Relaxed surfaces of Ir2Si (Pnma)

Miller indices refer to the conventional cell with roughly a = 5.3 Å, b = 4.0 Å, c = 7.6 Å. A slab's termination, or an adsorbate's site, needn't be the most stable one. Unless it was free, the lattice is the bulk crystal's, which may come from another functional.

A (001) slab (16 Ir and 8 Si atoms), relaxed in LDA:
24
Lattice="3.9633 0 0 0 5.2276 0 0 0 28.4111" pbc="T T F"
Ir 0.991 0.93 7.348
Si 0.991 3.764 7.465
Ir 2.972 2.555 8.095
Ir 2.972 5.103 8.832
Si 0.991 1.063 9.67
Ir 0.991 3.471 9.897
Ir 2.972 1.769 10.956
Si 2.972 4.177 11.15
Ir 0.991 0.132 11.961
Ir 0.991 2.741 12.674
Si 2.972 1.544 13.428
Ir 2.972 4.389 13.636
Ir 0.991 0.839 14.775
Si 0.991 3.684 14.983
Ir 2.972 2.486 15.737
Ir 2.972 5.095 16.45
Si 0.991 1.051 17.261
Ir 0.991 3.458 17.455
Ir 2.972 1.757 18.514
Si 2.972 4.164 18.742
Ir 0.991 0.125 19.579
Ir 0.991 2.672 20.316
Si 2.972 1.464 20.946
Ir 2.972 4.298 21.063

A (013) slab (40 Ir and 20 Si atoms), relaxed in LDA:
60
Lattice="5.2276 0 0 0 14.1156 0 0 0 23.4871" pbc="T T F"
Ir 0.126 6.657 7.346
Ir 2.487 13.714 7.346
Si 1.072 2.089 7.417
Si 1.541 9.147 7.417
Ir 1.751 4.52 7.493
Si 4.126 4.635 7.51
Ir 0.862 11.578 7.493
Si 3.716 11.693 7.51
Ir 3.458 2.195 7.613
Ir 4.383 9.253 7.613
Ir 5.089 0.028 7.733
Ir 2.753 7.085 7.733
Ir 0.114 3.345 9.327
Ir 2.499 10.403 9.327
Si 1.563 5.838 9.461
Si 1.051 12.896 9.461
Ir 1.786 1.136 9.598
Ir 0.827 8.194 9.598
Si 4.192 1.255 9.679
Ir 4.381 5.935 9.684
Si 3.649 8.313 9.679
Ir 3.461 12.992 9.684
Ir 2.737 3.716 9.899
Ir 5.105 10.774 9.899
Ir 2.508 7.049 11.412
Ir 0.105 14.107 11.412
Si 1.537 2.494 11.637
Si 1.077 9.552 11.637
Ir 0.859 4.871 11.673
Ir 1.754 11.929 11.673
Ir 4.368 2.568 11.814
Ir 3.473 9.625 11.814
Si 3.691 4.945 11.85
Si 4.15 12.003 11.85
Ir 2.719 0.39 12.075
Ir 5.122 7.447 12.075
Ir 2.491 3.723 13.589
Ir 0.123 10.781 13.589
Ir 0.847 1.504 13.804
Si 1.035 6.184 13.808
Ir 1.767 8.562 13.804
Si 1.579 13.242 13.808
Ir 3.441 6.303 13.889
Ir 4.4 13.361 13.889
Si 3.665 1.601 14.026
Si 4.176 8.659 14.026
Ir 5.113 4.094 14.16
Ir 2.728 11.152 14.16
Ir 2.475 0.353 15.754
Ir 0.139 7.411 15.754
Ir 1.77 5.244 15.874
Ir 0.844 12.302 15.874
Si 1.102 2.804 15.977
Ir 3.476 2.919 15.994
Si 1.512 9.862 15.977
Ir 4.365 9.977 15.994
Ir 5.101 0.782 16.141
Si 4.155 5.35 16.07
Ir 2.74 7.84 16.141
Si 3.686 12.407 16.07

A (210) slab (40 Ir and 20 Si atoms), relaxed in LDA:
60
Lattice="7.6078 0 0 0 9.4952 0 0 0 23.9323" pbc="T T F"
Si 2.994 1.209 7.286
Ir 1.441 3.658 7.3
Si 0.81 5.956 7.286
Ir 2.363 8.406 7.3
Ir 0.547 0.956 7.577
Ir 3.257 5.703 7.577
Si 6.699 2.953 7.797
Ir 4.242 3.201 7.804
Si 4.713 7.7 7.797
Ir 7.169 7.949 7.804
Ir 5.358 0.602 7.99
Ir 6.054 5.349 7.99
Ir 2.192 2.155 9.376
Ir 1.612 6.902 9.376
Si 3.048 4.422 9.522
Si 0.756 9.17 9.522
Ir 0.563 4.381 9.691
Ir 3.241 9.129 9.691
Si 4.531 1.708 10.02
Ir 7.004 1.833 9.956
Si 6.881 6.455 10.02
Ir 4.407 6.58 9.956
Ir 5.364 4.001 10.222
Ir 6.048 8.749 10.222
Ir 1.54 0.729 11.536
Ir 2.264 5.477 11.536
Si 0.763 3.046 11.646
Si 3.041 7.794 11.646
Ir 3.234 2.911 11.831
Ir 0.57 7.658 11.831
Ir 4.374 0.398 12.102
Ir 7.038 5.145 12.102
Si 6.845 0.262 12.287
Si 4.567 5.01 12.287
Ir 6.067 2.579 12.396
Ir 5.344 7.327 12.396
Ir 1.56 4.055 13.711
Ir 2.244 8.803 13.711
Si 3.077 1.601 13.912
Si 0.727 6.348 13.912
Ir 0.604 1.476 13.976
Ir 3.2 6.224 13.976
Ir 4.367 3.675 14.241
Ir 7.045 8.423 14.241
Si 6.852 3.634 14.411
Si 4.56 8.381 14.411
Ir 5.416 1.154 14.556
Ir 5.995 5.901 14.556
Ir 2.25 2.707 15.942
Ir 1.554 7.455 15.942
Ir 3.366 0.107 16.128
Si 0.909 0.356 16.135
Ir 0.438 4.855 16.128
Si 2.895 5.103 16.135
Ir 7.061 2.353 16.355
Ir 4.351 7.1 16.355
Si 4.614 2.1 16.646
Ir 5.245 4.398 16.632
Si 6.797 6.847 16.646
Ir 6.167 9.146 16.632

A (012) slab (32 Ir and 16 Si atoms), relaxed in LDA:
48
Lattice="5.2276 0 0 0 10.9868 0 0 0 25.0304" pbc="T T F"
Si 1.015 1.58 7.323
Ir 3.397 1.667 7.505
Ir 2.464 10.106 7.696
Ir 5.082 10.591 7.977
Ir 0.844 8.034 8.194
Si 3.709 8.172 8.192
Si 1.517 5.713 8.551
Ir 0.046 3.225 8.735
Ir 4.329 5.789 8.718
Ir 2.655 3.718 9.188
Ir 1.764 1.092 9.591
Si 4.183 1.249 9.672
Si 1.043 9.735 9.899
Ir 3.462 9.897 10.102
Ir 2.515 7.278 10.222
Ir 5.109 7.749 10.713
Ir 0.84 5.149 10.85
Si 3.666 5.277 10.933
Si 1.56 2.849 11.242
Ir 4.385 2.941 11.425
Ir 0.109 0.342 11.592
Ir 2.711 0.858 12.151
Ir 1.754 9.234 12.233
Si 4.149 9.366 12.404
Si 1.078 6.889 12.626
Ir 3.474 7.021 12.798
Ir 2.517 4.41 12.879
Ir 5.119 4.926 13.439
Ir 0.843 2.327 13.605
Si 3.668 2.419 13.789
Si 1.562 10.978 14.097
Ir 4.387 0.119 14.18
Ir 0.119 8.506 14.317
Ir 2.713 8.977 14.808
Ir 1.765 6.358 14.928
Si 4.184 6.52 15.131
Si 1.044 4.019 15.358
Ir 3.463 4.176 15.439
Ir 2.573 1.551 15.842
Ir 5.182 2.043 16.295
Ir 0.899 10.466 16.312
Si 3.71 10.542 16.479
Si 1.518 8.083 16.838
Ir 4.384 8.221 16.836
Ir 0.145 5.664 17.053
Ir 2.763 6.149 17.335
Ir 1.83 3.601 17.525
Si 4.212 3.688 17.707

A (112) slab (40 Ir and 20 Si atoms), relaxed in LDA:
60
Lattice="6.5602 0 0 -1.7714 9.8883 0 0 0 25.7173" pbc="T T F"
Si -1.066 9.678 7.419
Si 4.927 2.641 7.495
Ir 0.224 4.334 7.527
Ir 2.884 1.313 7.639
Ir 2.169 6.156 7.815
Ir 4.584 7.397 7.944
Ir 0.83 8.552 8.215
Ir 3.23 9.738 8.232
Si 2.209 3.516 8.401
Ir 4.259 4.705 8.489
Ir 0.31 1.799 8.614
Si -0.043 6.337 8.719
Si 2.906 7.695 9.537
Si 2.651 0.563 9.85
Ir 4.427 2.274 9.857
Ir -1.234 9.252 9.964
Ir -0.181 4.236 10.145
Ir 2.33 5.331 10.323
Ir 4.844 6.592 10.594
Ir 1.911 2.689 10.821
Ir 0.806 7.662 10.781
Si -0.206 1.509 10.992
Ir 2.795 9.62 11.068
Si 4.232 4.27 11.254
Si 0.555 5.623 12.032
Ir 1.999 0.249 12.197
Si 5.037 8.374 12.28
Ir 2.893 7.223 12.443
Ir 3.973 2.206 12.558
Ir -0.066 3.31 12.713
Ir 2.46 4.561 13.004
Ir 4.981 5.664 13.16
Ir 6.062 0.648 13.275
Si 2.146 9.385 13.438
Ir 0.395 7.622 13.52
Si 1.84 2.248 13.685
Si 4.723 3.601 14.464
Ir 4.388 8.139 14.649
Si 2.6 6.362 14.725
Ir 1.588 0.209 14.937
Ir 0.484 5.182 14.896
Ir 4.11 1.278 15.123
Ir 0.064 2.54 15.394
Ir 2.576 3.635 15.572
Ir 1.857 8.507 15.753
Ir 4.527 5.597 15.86
Si -0.256 7.308 15.867
Si 6.049 0.175 16.18
Si 2.437 1.533 16.998
Ir 2.084 6.072 17.104
Ir 4.696 3.166 17.228
Si 0.186 4.355 17.317
Ir 3.953 8.021 17.486
Ir -0.206 9.207 17.502
Ir 4.371 0.473 17.773
Ir 0.225 1.715 17.903
Ir -0.49 6.558 18.078
Ir 2.171 3.537 18.19
Si 4.027 5.229 18.222
Si 1.69 8.081 18.299

A (011) slab (24 Ir and 12 Si atoms), relaxed in LDA:
36
Lattice="5.2276 0 0 0 8.5783 0 0 0 23.815" pbc="T T F"
Si 1.043 0.808 7.284
Si 1.571 5.097 7.284
Ir 3.454 0.894 7.462
Ir 4.388 5.183 7.462
Ir 0.047 2.767 8.175
Ir 2.567 7.057 8.175
Ir 2.658 3.324 8.446
Ir 5.183 7.614 8.446
Ir 1.757 0.926 9.59
Si 4.177 1.129 9.644
Ir 0.856 5.215 9.59
Si 3.664 5.418 9.644
Si 1.569 3.148 10.637
Si 1.045 7.437 10.637
Ir 4.39 3.318 10.774
Ir 3.451 7.607 10.774
Ir 0.098 0.883 11.73
Ir 2.516 5.172 11.73
Ir 2.712 1.575 12.085
Ir 5.13 5.864 12.085
Ir 0.837 3.429 13.041
Ir 1.777 7.718 13.041
Si 3.659 3.6 13.178
Si 4.183 7.889 13.178
Si 1.563 1.329 14.171
Ir 4.371 1.532 14.225
Si 1.05 5.618 14.171
Ir 3.47 5.821 14.225
Ir 2.569 3.423 15.369
Ir 0.045 7.712 15.369
Ir 5.181 3.98 15.64
Ir 2.661 8.269 15.64
Ir 0.84 1.564 16.353
Ir 1.774 5.853 16.353
Si 3.657 1.65 16.531
Si 4.184 5.939 16.531

A (010) slab (24 Ir and 12 Si atoms), relaxed in LDA:
36
Lattice="5.2276 0 0 0 7.6078 0 0 0 24.2283" pbc="T T F"
Si 4.232 0.676 7.118
Si 1.618 3.128 7.118
Ir 1.818 0.545 7.24
Ir 4.432 3.259 7.24
Ir 2.556 5.34 7.23
Ir 5.17 6.072 7.23
Ir 0.118 1.558 9.132
Ir 2.732 2.246 9.132
Si 3.709 4.573 9.134
Si 1.095 6.839 9.134
Ir 0.867 4.332 9.184
Ir 3.481 7.08 9.184
Ir 1.768 0.568 11.135
Si 4.167 0.78 11.123
Si 1.553 3.024 11.123
Ir 4.382 3.236 11.135
Ir 2.501 5.336 11.11
Ir 5.115 6.076 11.11
Ir 0.112 1.532 13.118
Ir 2.726 2.272 13.118
Ir 0.845 4.372 13.094
Si 3.675 4.583 13.105
Si 1.061 6.828 13.105
Ir 3.459 7.04 13.094
Ir 1.747 0.528 15.044
Ir 4.361 3.276 15.044
Si 4.133 0.769 15.095
Si 1.519 3.035 15.095
Ir 2.496 5.362 15.096
Ir 5.11 6.05 15.096
Ir 0.057 1.536 16.998
Ir 2.671 2.268 16.998
Ir 0.796 4.349 16.988
Ir 3.41 7.062 16.988
Si 3.609 4.48 17.11
Si 0.995 6.932 17.11

A (111) slab (32 Ir and 16 Si atoms), relaxed in LDA:
48
Lattice="6.5602 0 0 2.3944 8.2373 0 0 0 25.8424" pbc="T T F"
Ir 2.73 7.154 7.425
Si 7.216 5.726 7.502
Si 6.252 1.262 7.636
Ir 4.948 6.01 8.318
Ir 6.802 8.016 8.268
Ir 6.391 3.543 8.506
Ir 2.574 4.724 8.549
Ir 3.896 2.354 8.833
Ir 1.981 0.456 8.974
Si 1.707 2.759 9.679
Si 2.624 7.019 9.682
Ir 6.056 1.151 10.003
Si 4.708 4.322 10.023
Ir 7.084 5.902 10.071
Si 3.887 0.045 10.503
Ir 4.558 6.609 11.026
Ir 2.594 4.598 11.253
Ir 6.606 3.53 11.411
Ir 4.097 2.254 11.537
Ir 1.603 1.164 11.648
Ir 8.545 7.446 11.969
Si 6.817 5.741 12.503
Si 6.024 1.555 12.771
Ir 6.069 8.123 12.874
Ir 4.657 4.719 12.968
Si 2.307 3.049 13.071
Si 3.909 7.101 13.34
Ir 2.181 5.396 13.874
Ir 6.729 3.441 14.194
Ir 4.234 2.351 14.305
Ir 1.725 1.074 14.432
Ir 5.737 0.007 14.589
Ir 6.168 6.233 14.816
Si 4.445 4.559 15.34
Si 3.624 0.282 15.819
Ir 2.275 3.454 15.84
Ir 3.642 6.94 15.771
Si 6.625 1.846 16.164
Si 8.102 5.823 16.161
Ir 6.35 4.149 16.868
Ir 4.435 2.251 17.01
Ir 1.941 1.061 17.336
Ir 8.152 8.118 17.293
Ir 5.778 6.832 17.524
Ir 3.924 4.826 17.574
Si 2.079 3.343 18.207
Si 3.51 7.116 18.34
Ir 7.996 5.688 18.417
